Relaxed point defects in Hf (P63/mmc)

Each is one defect in a periodic cell, named by the atoms that it adds and removes. Nearby atoms may have rearranged, and its site needn't be the most stable one. Unless it was free, the lattice is the bulk crystal's, which may come from another functional.

Pd in place of one Hf atom (Hf47Pd), relaxed in r2SCAN:
48
Lattice="0 0 10.0946 9.5946 5.5394 0 -9.5946 5.5394 0" pbc="T T T"
Pd 0 1.846 1.262
Hf -3.175 1.901 1.262
Hf 3.175 1.901 1.262
Hf -4.825 4.632 1.262
Hf -1.635 4.569 1.262
Hf 1.635 4.569 1.262
Hf 4.825 4.632 1.262
Hf -3.198 7.386 1.262
Hf 0 7.354 1.262
Hf 3.198 7.386 1.262
Hf -1.54 10.148 1.262
Hf 1.54 10.148 1.262
Hf -1.564 0.944 3.756
Hf 1.564 0.944 3.756
Hf -3.222 3.706 3.804
Hf 0 3.652 3.756
Hf 3.222 3.706 3.804
Hf -1.604 6.438 3.782
Hf 1.604 6.438 3.782
Hf -4.817 6.479 3.782
Hf 4.817 6.479 3.782
Hf -3.174 9.241 3.782
Hf 0 9.205 3.804
Hf 3.174 9.241 3.782
Hf -3.177 1.834 6.309
Hf 0 1.846 6.309
Hf 3.177 1.834 6.309
Hf -7.995 4.641 6.309
Hf -4.799 4.617 6.309
Hf -1.577 4.604 6.309
Hf 1.577 4.604 6.309
Hf 4.799 4.617 6.309
Hf 7.995 4.641 6.309
Hf -3.198 7.386 6.309
Hf 0 7.384 6.309
Hf 3.198 7.386 6.309
Hf -3.222 3.706 8.815
Hf 3.222 3.706 8.815
Hf -1.604 6.438 8.836
Hf 1.604 6.438 8.836
Hf -4.817 6.479 8.836
Hf 4.817 6.479 8.836
Hf -3.174 9.241 8.836
Hf 0 9.205 8.815
Hf 3.174 9.241 8.836
Hf -1.564 0.944 8.862
Hf 1.564 0.944 8.862
Hf 0 3.652 8.862
